Relaxed structures: In0.1875Al0.0625Ga0.75Sb/In0.5Al0.5Sb on In0.375Al0.625Sb(110)

Each layer is strained to the substrate's lattice, and an alloy is one quasirandom cell.

Bulk In0.1875Al0.0625Ga0.75Sb, strained in its (110) plane (1 Al, 12 Ga, 3 In and 16 Sb atoms), relaxed in r2SCAN+rVV10:
32
Lattice="8.9095 0 0 0 12.6 0 0 0 8.6755" pbc="T T T"
Sb 2.309 4.643 1.083
In 0.018 6.296 1.095
Al 4.436 6.302 1.099
Sb 2.312 10.935 1.097
Sb 6.591 10.96 1.084
In 0.011 12.559 1.103
Ga 4.434 12.56 1.104
Sb 6.597 4.724 1.175
Sb 4.454 1.562 3.272
Sb 8.906 1.664 3.336
Ga 2.255 3.135 3.291
Ga 6.652 3.144 3.301
Sb 4.441 7.893 3.272
Sb 0.01 7.988 3.328
Ga 2.256 9.439 3.287
Ga 6.65 9.45 3.29
Sb 6.676 4.846 5.345
Sb 2.244 4.763 5.42
Ga 0.021 6.332 5.403
Ga 4.441 6.318 5.406
Sb 2.238 11.038 5.406
Sb 6.672 11.065 5.423
Ga 0.019 12.577 5.399
Ga 4.438 12.565 5.407
Sb 0.094 1.582 7.503
Sb 0 7.963 7.51
Sb 4.369 1.483 7.581
Ga 2.262 3.132 7.552
In 6.656 3.128 7.557
Sb 4.453 7.87 7.57
Ga 2.256 9.44 7.555
Ga 6.651 9.443 7.555

A superlattice of the two layers (18 Al, 24 Ga, 22 In and 64 Sb atoms), relaxed in r2SCAN:
128
Lattice="8.9095 0 0 0 12.6 0 0 0 35.3581" pbc="T T T"
Sb 6.595 4.663 1.038
Al 4.47 6.313 1.08
In 8.892 6.303 1.087
Sb 2.325 11.005 1.082
Sb 6.595 10.969 1.093
Ga 4.476 12.584 1.102
In 8.901 12.594 1.06
Sb 2.313 4.728 1.171
Ga 6.657 3.172 3.243
Sb 4.456 7.912 3.246
Sb 4.459 1.595 3.257
Sb 0 1.686 3.307
Ga 2.256 3.162 3.317
Sb 0.004 7.999 3.318
Ga 2.257 9.462 3.25
Ga 6.657 9.465 3.293
Sb 6.676 4.867 5.298
Sb 2.243 4.781 5.438
Ga 4.439 6.338 5.384
Ga 0.022 6.352 5.399
Sb 2.239 11.048 5.381
Sb 6.674 11.089 5.414
Ga 0.022 12.596 5.373
Ga 4.436 12.582 5.386
Sb 0.095 1.597 7.484
In 6.656 3.145 7.516
Sb 4.456 7.892 7.547
Sb 8.908 7.985 7.503
Ga 2.256 9.46 7.536
Ga 6.652 9.469 7.546
Sb 4.37 1.496 7.567
Ga 2.263 3.145 7.555
Sb 2.312 4.666 9.749
Al 4.439 6.321 9.745
Sb 6.595 4.74 9.819
In 0.016 6.312 9.761
Sb 2.309 10.957 9.752
Sb 6.591 10.979 9.755
In 0.008 12.582 9.77
Ga 4.434 12.578 9.773
Sb 4.455 1.584 11.941
Sb 4.442 7.905 11.918
Ga 2.257 9.455 11.937
Sb 8.905 1.694 12.003
Ga 2.257 3.157 11.95
Ga 6.648 3.173 11.96
Sb 0.009 8.003 11.995
Ga 6.649 9.469 11.96
Sb 6.675 4.861 14.017
Sb 2.232 11.069 14.044
Ga 0.019 0.002 14.061
Sb 2.241 4.773 14.081
Ga 0.021 6.342 14.068
Ga 4.437 6.331 14.055
Sb 6.677 11.099 14.085
Ga 4.436 12.591 14.082
Sb 0.092 1.561 16.199
Ga 2.245 3.129 16.197
In 6.672 3.122 16.216
Sb -0.001 7.98 16.17
Sb 4.455 7.962 16.154
Ga 2.238 9.471 16.181
Ga 6.67 9.476 16.207
Sb 4.371 1.507 16.269
Sb 2.23 4.633 18.379
In 0.008 6.34 18.45
Sb 2.313 10.946 18.394
Sb 6.683 4.681 18.526
In 4.45 6.344 18.468
Sb 6.591 10.921 18.462
Al 4.448 12.528 18.451
In 8.908 12.532 18.488
Sb 4.453 1.335 20.74
In 2.266 3.088 20.725
Sb 8.825 7.957 20.734
Al 6.65 9.482 20.747
In 6.645 3.081 20.824
Sb 4.544 7.854 20.847
In 2.261 9.483 20.799
Sb 0.004 1.449 20.854
Sb 2.32 4.797 22.955
Al 4.483 6.331 23.031
In 8.874 6.327 23.012
Sb 6.679 10.993 22.986
Al 4.483 12.537 23.024
Al 8.878 12.541 23.035
Sb 6.581 4.7 23.125
Sb 2.227 11.103 23.107
Sb 4.549 1.453 25.24
Sb 8.816 1.554 25.151
In 2.259 3.095 25.189
Al 6.649 3.089 25.239
Sb 4.454 7.946 25.159
Sb 0.001 8.043 25.234
Al 2.256 9.481 25.224
Al 6.654 9.476 25.211
Sb 6.678 4.602 27.42
Sb 2.319 10.999 27.409
Sb 2.226 4.695 27.486
In 4.483 6.335 27.479
In 8.876 6.33 27.454
Sb 6.585 10.907 27.485
Al 4.482 12.539 27.46
In 8.88 12.542 27.461
Sb 4.456 1.352 29.739
Sb 8.814 7.951 29.735
Sb 0.002 1.442 29.839
In 2.26 3.091 29.779
In 6.653 3.089 29.786
In 2.255 9.484 29.786
Al 6.653 9.481 29.764
Sb 4.551 7.86 29.852
Sb 2.319 4.812 31.994
Al 4.483 6.342 32.042
In 8.873 6.342 32.024
Sb 6.675 10.985 31.997
Al 4.482 12.53 32.008
Al 8.879 12.538 32.027
Sb 6.58 4.709 32.089
Sb 2.231 11.084 32.115
Sb 8.819 1.596 34.112
Sb 4.545 1.446 34.218
In 2.277 3.114 34.225
Al 6.63 3.113 34.221
Sb 4.455 7.874 34.239
Sb 0.002 8.054 34.249
Al 2.278 9.472 34.248
Al 6.635 9.466 34.224
